Relaxed point defects in PbCd7Be8Te16 (P-4)

Each is one defect in a periodic cell, named by the atoms that it adds and removes. Nearby atoms may have rearranged, and its site needn't be the most stable one. Unless it was free, the lattice is the bulk crystal's, which may come from another functional.

One interstitial H atom (Be16Cd14HPb2Te32, charge +1), loosely relaxed in r2SCAN+rVV10:
65
Lattice="-8.7799 -8.7799 0 8.7799 -8.7799 0 0 -8.7799 11.7528" pbc="T T T"
Cd -4.361 -13.188 0.01
Be 0.016 -13.2 0.004
Be 4.278 -8.818 0.002
Cd -4.373 -4.407 0.027
Be 0.016 -4.22 0.005
Pb -0.008 -17.312 0.276
Te -1.928 -4.638 1.442
Te -1.955 -13.44 1.464
Te 1.98 -13.014 1.474
Te 2.347 -9.056 1.505
Te -2.337 -8.629 1.502
Te 1.998 -4.205 1.453
Te -6.063 -9.05 1.618
Te 6.038 -8.597 1.663
Be 2.173 -11.052 2.947
Be -2.136 -6.61 2.925
Be -2.256 -15.376 2.971
Cd 2.247 -15.393 2.99
Cd -2.159 -11.059 2.975
Be -6.529 -11.029 2.95
Cd 6.619 -11.038 2.968
Cd 2.214 -6.598 2.968
Te 0.263 -19.567 4.396
Te -0.222 -15.615 4.381
Te 4.681 -15.165 4.401
Te -4.58 -11.215 4.419
Te 4.175 -11.208 4.373
Te 0.239 -10.794 4.433
Te -0.195 -6.809 4.421
Te -4.178 -15.134 4.459
Be 0.021 -17.58 5.846
Be 4.47 -13.155 5.81
Cd -8.736 -13.188 5.9
Cd 0.03 -13.215 5.866
Be -4.382 -13.146 5.874
Cd -4.368 -8.798 5.862
Be 0.014 -8.794 5.871
Cd 4.398 -8.812 5.853
Te -1.948 -17.808 7.326
Te 1.989 -17.369 7.335
Te -6.318 -13.371 7.345
Te 2.529 -13.352 7.259
Te 6.392 -12.96 7.322
Te -2.42 -12.93 7.323
Te -1.962 -8.995 7.336
Te 1.994 -8.572 7.332
Cd -2.403 -15.403 8.689
Be 2.324 -15.349 8.68
H 0.049 -13.384 8.715
Be -2.192 -19.782 8.786
Cd 2.232 -19.77 8.831
Be -6.553 -15.36 8.763
Cd 6.519 -15.376 8.78
Cd 2.229 -10.961 8.82
Be -2.195 -10.948 8.814
Te 0.192 -14.647 9.841
Te 0.213 -23.756 10.091
Te -0.214 -20.033 10.282
Te -4.13 -19.576 10.275
Te 4.625 -19.561 10.307
Te -4.644 -15.614 10.331
Te 4.133 -15.6 10.3
Te -0.211 -11.023 10.321
Pb 0.03 -17.372 11.492
Be -4.281 -17.615 11.75

One interstitial H atom (Be16Cd14HPb2Te32, charge -1), loosely relaxed in r2SCAN+rVV10:
65
Lattice="-8.7799 -8.7799 0 8.7799 -8.7799 0 0 -8.7799 11.7528" pbc="T T T"
Be 4.267 -8.806 0.011
Pb -0.028 -17.29 0.204
Be 0.136 -5.357 0.522
H 0.255 -6.637 1.074
Te -1.946 -13.424 1.442
Te 1.973 -12.997 1.414
Te 2.381 -9.039 1.521
Te -2.392 -8.56 1.486
Te -1.994 -4.637 1.504
Te 2.054 -4.17 1.505
Te -6.088 -9.05 1.588
Te 6.056 -8.561 1.627
Cd 2.207 -15.385 2.926
Cd -2.164 -10.993 2.902
Be 2.175 -11.031 2.91
Cd 6.622 -10.993 2.926
Be -2.257 -15.353 2.963
Be -6.529 -10.996 2.966
Be -2.261 -6.58 2.959
Cd 2.225 -6.591 2.977
Te 0.248 -19.543 4.398
Te -0.228 -15.581 4.388
Te 4.584 -15.152 4.438
Te -4.566 -11.184 4.413
Te 4.173 -11.193 4.352
Te 0.227 -10.783 4.403
Te -0.239 -6.786 4.395
Te -4.15 -15.115 4.483
Be 4.409 -13.126 5.812
Be -0.003 -8.761 5.83
Be -0.005 -17.557 5.858
Cd 4.336 -17.562 5.886
Cd -8.757 -13.184 5.894
Cd 0.003 -13.18 5.918
Be -4.356 -13.113 5.879
Cd 4.408 -8.803 5.857
Te -6.32 -13.324 7.324
Te 2.49 -13.289 7.281
Te -2.431 -12.879 7.347
Te 6.351 -12.935 7.291
Te -1.997 -8.941 7.273
Te 1.982 -8.552 7.289
Te -1.963 -17.769 7.352
Te 1.938 -17.334 7.372
Be -6.548 -15.338 8.707
Be 2.195 -15.272 8.729
Be -2.2 -19.783 8.789
Cd 6.492 -15.352 8.757
Cd -2.246 -15.337 8.783
Be -2.16 -10.845 8.802
Cd 2.14 -19.754 8.886
Cd 2.079 -10.913 8.883
Te 0.206 -14.437 9.863
Te 0.208 -23.771 10.02
Te -4.184 -19.559 10.243
Te -0.28 -20.027 10.287
Te 4.599 -19.525 10.271
Te -4.629 -15.6 10.274
Te 4.104 -15.583 10.281
Te -0.296 -10.949 10.344
Pb 0.05 -17.129 11.481
Cd -4.364 -21.957 11.743
Be 0 -21.983 11.669
Be -4.3 -17.601 11.739
Cd -4.361 -13.173 11.723

One interstitial H atom (Be16Cd14HPb2Te32, atomic moments summing to 0.7 μB), loosely relaxed in r2SCAN+rVV10:
65
Lattice="-8.7799 -8.7799 0 8.7799 -8.7799 0 0 -8.7799 11.7528" pbc="T T T"
Cd -4.372 -13.163 0.013
Be 0 -13.139 0.009
Be 0.125 -5.388 0.596
H 0.24 -6.662 1.163
Te 1.992 -12.949 1.445
Te -1.96 -13.38 1.476
Te -6.293 -8.965 1.525
Te 2.508 -9.009 1.526
Te -2.508 -8.554 1.524
Te 6.268 -8.54 1.544
Te -2.002 -4.628 1.529
Te 2.032 -4.141 1.497
Cd -2.173 -10.97 2.948
Be 2.203 -10.991 2.925
Be -2.212 -15.331 2.962
Cd 2.18 -15.318 2.963
Be -6.591 -10.955 2.951
Cd 6.626 -10.979 2.951
Be -2.28 -6.569 2.981
Cd 2.185 -6.564 2.975
Te 0.235 -19.529 4.429
Te -0.23 -15.563 4.417
Te -4.161 -15.142 4.431
Te -4.609 -11.153 4.386
Te 4.187 -11.168 4.373
Te 0.242 -10.747 4.406
Te -0.256 -6.779 4.417
Te 4.572 -15.156 4.451
Be -4.401 -13.132 5.814
Be 4.413 -13.129 5.817
Cd 0.006 -21.956 5.901
Cd -4.378 -17.561 5.884
Cd 4.358 -17.563 5.916
Be -0.004 -17.541 5.876
Cd 0.009 -13.15 5.893
Be -0.005 -8.749 5.851
Te -6.331 -13.324 7.316
Te 2.478 -13.311 7.268
Te -2.458 -12.904 7.266
Te 6.347 -12.924 7.309
Te -1.976 -8.944 7.316
Te 1.975 -8.52 7.317
Te -1.963 -17.756 7.362
Te 1.947 -17.323 7.378
Be -6.555 -15.304 8.741
Cd -2.29 -15.312 8.736
Be 2.226 -15.276 8.727
Be -2.172 -10.933 8.731
Be -2.208 -19.759 8.802
Cd 6.524 -15.322 8.777
Cd 2.164 -10.929 8.802
Cd 2.19 -19.74 8.868
Te 0.193 -14.599 9.935
Te 0.225 -23.709 10.125
Te -0.257 -11.368 10.168
Te -0.25 -20.038 10.264
Te -4.183 -19.541 10.27
Te 4.649 -19.529 10.261
Te -4.635 -15.56 10.282
Te 4.131 -15.56 10.284
Pb 0.021 -17.213 11.582
Pb -0.038 -8.791 11.574
Be -4.396 -17.564 11.732
Be 4.381 -17.566 11.734
Cd -4.357 -13.15 11.745
